Relaxed structures: P63/mmc Be(0001) on R-3m LiPb(11-20)

24 cells of Be(0001) on 6 of LiPb(11-20), with [1-870] along [1-102]; the film is strained by +1.5% and −2.3% in the plane and +0.1% along its normal. The learned potential PET-MAD placed the film on the substrate, for up to three pairs of terminations. DFT then relaxed up to 6 Å on each side of the interface, with the rest of the substrate held and the rest of the film rigid, and the same atoms of each slab alone.

The interface (Be144Li30Pb30), relaxed in r2SCAN+rVV10:
204
Lattice="0.038 9.9727 0 -10.5444 4.9863 0 0 0 34.56" pbc="T T F"
Li -0.006 0.011 6.648
Pb -5.281 2.506 6.65
Pb -1.76 2.506 6.65
Li -7.029 4.997 6.648
Li -3.508 4.997 6.648
Li 0.013 4.997 6.648
Pb -8.783 7.492 6.65
Pb -5.262 7.492 6.65
Pb -1.741 7.492 6.65
Li -7.01 9.983 6.648
Li -3.489 9.983 6.648
Pb -8.764 12.478 6.65
Pb -8.789 5 9.092
Pb -5.268 5 9.092
Pb -1.747 5 9.092
Pb -8.77 9.986 9.092
Pb -5.249 9.986 9.092
Pb -1.728 9.986 9.092
Li -3.514 2.507 9.177
Li 0.007 2.507 9.177
Li -7.016 7.494 9.177
Li -3.495 7.494 9.177
Li 0.026 7.494 9.177
Li -6.997 12.48 9.177
Li 0 0 11.618
Pb -5.272 2.493 11.618
Pb -1.751 2.493 11.618
Li -7.023 4.986 11.618
Li -3.502 4.986 11.618
Li 0.019 4.986 11.618
Pb -8.774 7.479 11.618
Pb -5.253 7.48 11.618
Pb -1.732 7.479 11.618
Li -7.004 9.973 11.618
Li -3.483 9.973 11.618
Pb -8.755 12.466 11.618
Li -3.51 2.491 14.014
Li -7.011 7.479 14.025
Li -10.513 12.467 14.02
Li 0.004 2.515 14.056
Pb -8.807 4.997 14.1
Pb -5.242 4.996 14.108
Pb -1.748 4.992 14.102
Li -3.492 7.497 14.061
Pb -8.748 9.978 14.106
Pb -5.263 9.987 14.098
Pb -1.716 9.99 14.106
Li -6.999 12.486 14.066
Pb -5.209 2.543 16.485
Pb -1.823 2.486 16.527
Pb -8.734 7.46 16.485
Pb -5.307 7.466 16.516
Pb -1.669 7.501 16.49
Pb -8.818 12.488 16.511
Li -7.039 4.968 16.639
Li -10.524 9.947 16.646
Li -3.507 9.927 16.628
Li -10.535 4.999 16.669
Li -3.482 5.09 16.666
Li -6.985 10.024 16.729
Be -3.81 2.424 18.946
Be -5.146 4.297 18.904
Be -8.659 5.954 18.902
Be -4.255 6.352 18.942
Be -2.063 6.535 18.949
Be -3.367 8.484 18.944
Be -1.164 8.695 18.942
Be -10.397 11.742 18.922
Be -9.509 13.875 18.942
Be -0.31 0.768 19.028
Be -7.346 4.086 18.997
Be -2.939 4.497 19.026
Be -0.736 4.705 19.026
Be -6.458 6.151 18.956
Be -9.967 7.854 18.956
Be -7.751 8.078 18.975
Be -5.567 8.297 19
Be -9.073 9.908 18.956
Be -4.68 10.334 18.968
Be -2.471 10.538 18.971
Be -8.181 11.944 18.998
Be -5.998 12.161 18.99
Be -1.61 2.644 19.066
Be -6.877 10.114 19.106
Be -3.212 7.174 20.74
Be -1.47 1.341 20.796
Be -4.984 3.022 20.769
Be -2.784 3.226 20.792
Be -0.572 3.437 20.799
Be -8.5 4.682 20.763
Be -6.293 4.88 20.779
Be -4.104 5.092 20.788
Be -1.894 5.3 20.784
Be -9.806 6.549 20.765
Be -7.616 6.752 20.75
Be -5.41 6.959 20.769
Be -1.012 7.377 20.751
Be -8.918 8.631 20.778
Be -6.718 8.825 20.812
Be -4.515 9.047 20.784
Be -2.314 9.244 20.77
Be -0.116 9.448 20.796
Be -10.234 10.497 20.793
Be -8.044 10.7 20.807
Be -5.826 10.909 20.802
Be -3.633 11.119 20.774
Be -9.352 12.577 20.763
Be -7.15 12.782 20.768
Be -0.313 0.768 22.58
Be -3.829 2.431 22.559
Be -1.626 2.639 22.579
Be -7.344 4.096 22.575
Be -5.144 4.305 22.565
Be -2.94 4.512 22.581
Be -0.743 4.722 22.583
Be -8.656 5.96 22.561
Be -6.456 6.172 22.566
Be -4.254 6.379 22.564
Be -2.054 6.589 22.565
Be -9.966 7.831 22.563
Be -7.766 8.037 22.568
Be -5.561 8.249 22.574
Be -3.361 8.454 22.562
Be -1.163 8.664 22.567
Be -9.084 9.91 22.573
Be -6.881 10.119 22.595
Be -4.68 10.325 22.574
Be -2.477 10.53 22.573
Be -10.398 11.785 22.558
Be -8.195 11.991 22.571
Be -5.994 12.2 22.569
Be -9.502 13.861 22.568
Be -1.47 1.355 24.373
Be -4.985 3.017 24.373
Be -2.784 3.225 24.373
Be -0.582 3.433 24.373
Be -8.5 4.679 24.373
Be -6.299 4.887 24.373
Be -4.097 5.095 24.373
Be -1.896 5.302 24.373
Be -9.813 6.549 24.373
Be -7.612 6.757 24.373
Be -5.41 6.965 24.373
Be -3.209 7.172 24.373
Be -1.007 7.38 24.373
Be -8.925 8.627 24.373
Be -6.724 8.834 24.373
Be -4.522 9.042 24.373
Be -2.321 9.25 24.373
Be -0.119 9.458 24.373
Be -10.239 10.497 24.373
Be -8.037 10.704 24.373
Be -5.835 10.912 24.373
Be -3.634 11.12 24.373
Be -9.35 12.574 24.373
Be -7.149 12.782 24.373
Be -0.311 0.772 26.158
Be -3.826 2.434 26.158
Be -1.624 2.642 26.158
Be -7.34 4.096 26.158
Be -5.139 4.304 26.158
Be -2.938 4.511 26.158
Be -0.736 4.719 26.158
Be -8.654 5.966 26.158
Be -6.452 6.173 26.158
Be -4.251 6.381 26.158
Be -2.049 6.589 26.158
Be -9.967 7.836 26.158
Be -7.766 8.043 26.158
Be -5.564 8.251 26.158
Be -3.363 8.459 26.158
Be -1.161 8.667 26.158
Be -9.079 9.913 26.158
Be -6.877 10.121 26.158
Be -4.676 10.329 26.158
Be -2.474 10.537 26.158
Be -10.392 11.783 26.158
Be -8.191 11.991 26.158
Be -5.989 12.199 26.158
Be -9.504 13.861 26.158
Be -1.473 1.35 27.989
Be -4.988 3.013 27.989
Be -2.787 3.22 27.989
Be -0.585 3.428 27.989
Be -8.503 4.675 27.989
Be -6.301 4.882 27.989
Be -4.1 5.09 27.989
Be -1.898 5.298 27.989
Be -9.816 6.545 27.989
Be -7.615 6.752 27.989
Be -5.413 6.96 27.989
Be -3.212 7.168 27.989
Be -1.01 7.376 27.989
Be -8.928 8.622 27.989
Be -6.726 8.83 27.989
Be -4.525 9.038 27.989
Be -2.324 9.245 27.989
Be -0.122 9.453 27.989
Be -10.241 10.492 27.989
Be -8.04 10.7 27.989
Be -5.838 10.908 27.989
Be -3.637 11.115 27.989
Be -9.353 12.57 27.989
Be -7.152 12.777 27.989

The strained slab of P63/mmc Be(0001) alone (Be144), relaxed in r2SCAN+rVV10:
144
Lattice="0.038 9.9727 0 -10.5444 4.9863 0 0 0 22.4" pbc="T T F"
Be -0.312 0.75 6.62
Be -3.827 2.412 6.62
Be -1.625 2.619 6.62
Be -7.342 4.074 6.62
Be -5.14 4.282 6.62
Be -2.939 4.489 6.62
Be -0.737 4.697 6.62
Be -8.655 5.944 6.62
Be -6.454 6.151 6.62
Be -4.252 6.359 6.62
Be -2.05 6.567 6.62
Be -9.968 7.814 6.62
Be -7.767 8.021 6.62
Be -5.565 8.229 6.62
Be -3.364 8.437 6.62
Be -1.162 8.645 6.62
Be -9.08 9.891 6.62
Be -6.879 10.099 6.62
Be -4.677 10.307 6.62
Be -2.476 10.514 6.62
Be -10.393 11.761 6.62
Be -8.192 11.969 6.62
Be -5.99 12.177 6.62
Be -9.505 13.839 6.62
Be -1.468 1.348 8.472
Be -4.983 3.01 8.472
Be -2.782 3.218 8.472
Be -0.58 3.425 8.472
Be -8.498 4.672 8.472
Be -6.296 4.88 8.472
Be -4.095 5.088 8.472
Be -1.893 5.295 8.472
Be -9.811 6.542 8.472
Be -7.61 6.75 8.472
Be -5.408 6.957 8.472
Be -3.207 7.165 8.472
Be -1.005 7.373 8.472
Be -8.923 8.619 8.472
Be -6.721 8.827 8.472
Be -4.52 9.035 8.472
Be -2.318 9.243 8.472
Be -0.117 9.451 8.472
Be -10.236 10.489 8.472
Be -8.035 10.697 8.472
Be -5.833 10.905 8.472
Be -3.632 11.113 8.472
Be -9.348 12.567 8.472
Be -7.147 12.775 8.472
Be -0.317 0.753 10.284
Be -3.831 2.415 10.284
Be -1.63 2.623 10.284
Be -7.346 4.077 10.284
Be -5.145 4.285 10.284
Be -2.943 4.493 10.284
Be -0.742 4.701 10.284
Be -8.659 5.947 10.284
Be -6.458 6.155 10.284
Be -4.256 6.363 10.284
Be -2.055 6.571 10.284
Be -9.973 7.817 10.284
Be -7.771 8.025 10.284
Be -5.57 8.233 10.284
Be -3.368 8.441 10.284
Be -1.167 8.648 10.284
Be -9.085 9.895 10.284
Be -6.883 10.103 10.284
Be -4.682 10.311 10.284
Be -2.48 10.518 10.284
Be -10.398 11.765 10.284
Be -8.196 11.973 10.284
Be -5.995 12.18 10.284
Be -9.51 13.842 10.284
Be -1.476 1.342 12.089
Be -4.991 3.004 12.089
Be -2.789 3.212 12.089
Be -0.588 3.42 12.089
Be -8.506 4.666 12.089
Be -6.304 4.874 12.089
Be -4.103 5.082 12.089
Be -1.901 5.29 12.089
Be -9.819 6.536 12.089
Be -7.618 6.744 12.089
Be -5.416 6.952 12.089
Be -3.215 7.16 12.089
Be -1.013 7.367 12.089
Be -8.931 8.614 12.089
Be -6.729 8.822 12.089
Be -4.528 9.03 12.089
Be -2.326 9.237 12.089
Be -0.125 9.445 12.089
Be -10.244 10.484 12.089
Be -8.043 10.692 12.089
Be -5.841 10.899 12.089
Be -3.64 11.107 12.089
Be -9.356 12.562 12.089
Be -7.154 12.769 12.089
Be -0.317 0.759 13.874
Be -3.831 2.421 13.874
Be -1.63 2.629 13.874
Be -7.346 4.083 13.874
Be -5.145 4.291 13.874
Be -2.943 4.499 13.874
Be -0.742 4.707 13.874
Be -8.659 5.953 13.874
Be -6.458 6.161 13.874
Be -4.256 6.369 13.874
Be -2.055 6.576 13.874
Be -9.973 7.823 13.874
Be -7.771 8.031 13.874
Be -5.57 8.239 13.874
Be -3.368 8.446 13.874
Be -1.167 8.654 13.874
Be -9.085 9.901 13.874
Be -6.883 10.108 13.874
Be -4.682 10.316 13.874
Be -2.48 10.524 13.874
Be -10.398 11.771 13.874
Be -8.196 11.978 13.874
Be -5.995 12.186 13.874
Be -9.51 13.848 13.874
Be -1.479 1.338 15.705
Be -4.994 3 15.705
Be -2.792 3.208 15.705
Be -0.591 3.415 15.705
Be -8.509 4.662 15.705
Be -6.307 4.87 15.705
Be -4.106 5.077 15.705
Be -1.904 5.285 15.705
Be -9.822 6.532 15.705
Be -7.62 6.74 15.705
Be -5.419 6.947 15.705
Be -3.217 7.155 15.705
Be -1.016 7.363 15.705
Be -8.934 8.609 15.705
Be -6.732 8.817 15.705
Be -4.531 9.025 15.705
Be -2.329 9.233 15.705
Be -0.128 9.441 15.705
Be -10.247 10.479 15.705
Be -8.046 10.687 15.705
Be -5.844 10.895 15.705
Be -3.643 11.103 15.705
Be -9.359 12.557 15.705
Be -7.157 12.765 15.705
